Relaxed point defects in ZrCu2Ge2 (I4/mmm)

Each is one defect in a periodic cell, named by the atoms that it adds and removes. Nearby atoms may have rearranged, and its site needn't be the most stable one. Unless it was free, the lattice is the bulk crystal's, which may come from another functional.

One interstitial H atom (Cu4Ge4HZr2), relaxed in r2SCAN with the lattice free:
11
Lattice="3.914 3.914 -0.3279 3.7511 -3.7511 0 -5.399 5.8543 -5.4918" pbc="T T T"
Zr -1.69 5.802 -5.601
Ge 0.231 7.723 -4.573
Ge 0.169 3.909 -4.484
Cu 2.116 3.921 -3.062
Cu 0.181 5.857 -3.062
Cu 1.963 0.053 -2.786
Cu 0.064 1.952 -2.786
H -0.281 3.459 -2.08
Ge 5.73 1.968 -1.502
Ge 2.042 2.031 -1.44
Zr 3.877 3.867 -0.354
